Relaxed crystal structures

Ag2SrO2 (I41/amd), relaxed in r2SCAN+rVV10:
{"group": "I4_1/amd", "origin": 2, "cell": {"a": 5.547, "c": 10.606}, "sites": [["Ag", "8c", 0, 0, 0], ["Sr", "4b", 0, 0.25, 0.375], ["O", "8e", 0, 0.25, 0.1474]]}

Ag2PbO2 (C2/c), relaxed in r2SCAN+rVV10:
{"group": "C2/c", "cell": {"a": 8.606, "b": 8.684, "c": 6.007, "beta": 130.52}, "sites": [["Ag", "4a", 0, 0, 0], ["Ag", "4c", 0.25, 0.25, 0], ["Pb", "4e", 0, 0.3748, 0.25], ["O", "8f", 0.1904, 0.4475, 0.7561]]}

Ag2O (Pn-3m), relaxed in r2SCAN+rVV10:
{"group": "Pn-3m", "origin": 2, "cell": {"a": 4.728}, "sites": [["Ag", "4b", 0, 0, 0], ["O", "2a", 0.25, 0.25, 0.25]]}

Ag2CO3 (P21/m), relaxed in r2SCAN+rVV10:
{"group": "P2_1/m", "cell": {"a": 4.865, "b": 9.592, "c": 3.107, "beta": 91.79}, "sites": [["Ag", "4f", 0.1995, 0.073, 0.2341], ["C", "2e", 0.7166, 0.25, 0.7776], ["O", "2e", 0.9651, 0.25, 0.9415], ["O", "4f", 0.5943, 0.1342, 0.6953]]}

CsAgO (I4/mmm), relaxed in r2SCAN+rVV10:
{"group": "I4/mmm", "cell": {"a": 10.133, "c": 6.129}, "sites": [["Ag", "8h", 0.1428, 0.1428, 0], ["O", "8i", 0.2856, 0, 0], ["Cs", "8j", 0.1963, 0.5, 0]]}

Ag2HgO2 (C2/c), relaxed in r2SCAN+rVV10:
{"group": "C2/c", "cell": {"a": 8.265, "b": 9.203, "c": 5.952, "beta": 131.94}, "sites": [["Ag", "4a", 0, 0, 0], ["Ag", "4c", 0.25, 0.25, 0], ["Hg", "4e", 0, 0.3877, 0.25], ["O", "8f", 0.1973, 0.4011, 0.7025]]}

Ag4PbHgO4 (C2), relaxed in r2SCAN+rVV10:
{"group": "C2", "cell": {"a": 8.695, "b": 8.23, "c": 5.954, "beta": 129.27}, "sites": [["Ag", "4c", 0.2238, 0.26, 0.7457], ["Ag", "4c", 0.4726, 0.5088, 0.7323], ["Hg", "2a", 0, 0.4087, 0], ["Pb", "2b", 0, 0.6459, 0.5], ["O", "4c", 0.1656, 0.4468, 0.456], ["O", "4c", 0.7715, 0.5709, 0.0151]]}

CsAgHgO2 (C2/c), no spin, relaxed in r2SCAN+rVV10:
{"group": "C2/c", "cell": {"a": 9.061, "b": 8.99, "c": 7.217, "beta": 130.39}, "sites": [["Ag", "4a", 0, 0, 0], ["Hg", "4c", 0.25, 0.25, 0], ["Cs", "4e", 0, 0.3652, 0.25], ["O", "8f", 0.2504, 0.3786, 0.7777]]}

Ag2HgO2 (C2/c), no spin, relaxed in r2SCAN+rVV10:
{"group": "C2/c", "cell": {"a": 9.313, "b": 7.534, "c": 6.099, "beta": 130.94}, "sites": [["Ag", "4a", 0, 0, 0], ["Hg", "4c", 0.25, 0.25, 0], ["Ag", "4e", 0, 0.3571, 0.25], ["O", "8f", 0.2132, 0.4197, 0.7133]]}

TlAgHgO2 (C2/c), no spin, relaxed in r2SCAN+rVV10:
{"group": "C2/c", "cell": {"a": 9.176, "b": 8.399, "c": 6.411, "beta": 132.39}, "sites": [["Ag", "4a", 0, 0, 0], ["Hg", "4c", 0.25, 0.25, 0], ["Tl", "4e", 0, 0.3503, 0.25], ["O", "8f", 0.2042, 0.4442, 0.7813]]}

TlAgHgO2 (C2/c), no spin, relaxed in r2SCAN+rVV10:
{"group": "C2/c", "cell": {"a": 9.164, "b": 9.135, "c": 6.521, "beta": 136.76}, "sites": [["Hg", "4a", 0, 0, 0], ["Ag", "4c", 0.25, 0.25, 0], ["Tl", "4e", 0, 0.361, 0.25], ["O", "8f", 0.2093, 0.4464, 0.8043]]}

RbAgHgO2 (C2/c), no spin, relaxed in r2SCAN+rVV10:
{"group": "C2/c", "cell": {"a": 8.761, "b": 8.649, "c": 6.936, "beta": 129.05}, "sites": [["Ag", "4a", 0, 0, 0], ["Hg", "4c", 0.25, 0.25, 0], ["Rb", "4e", 0, 0.3663, 0.25], ["O", "8f", 0.2424, 0.3805, 0.7587]]}

TlAgHgO2 (C2/c), relaxed in r2SCAN+rVV10:
{"group": "C2/c", "cell": {"a": 9.166, "b": 9.131, "c": 6.521, "beta": 136.76}, "sites": [["Hg", "4a", 0, 0, 0], ["Ag", "4c", 0.25, 0.25, 0], ["Tl", "4e", 0, 0.3609, 0.25], ["O", "8f", 0.2094, 0.4465, 0.8043]]}

NaAg3O2 (Ibam), relaxed in r2SCAN+rVV10:
{"group": "Ibam", "cell": {"a": 6.04, "b": 10.409, "c": 5.929}, "sites": [["Ag", "4c", 0, 0, 0], ["Ag", "8e", 0.25, 0.25, 0.25], ["Na", "4b", 0.5, 0, 0.25], ["O", "8j", 0.2918, 0.1103, 0]]}
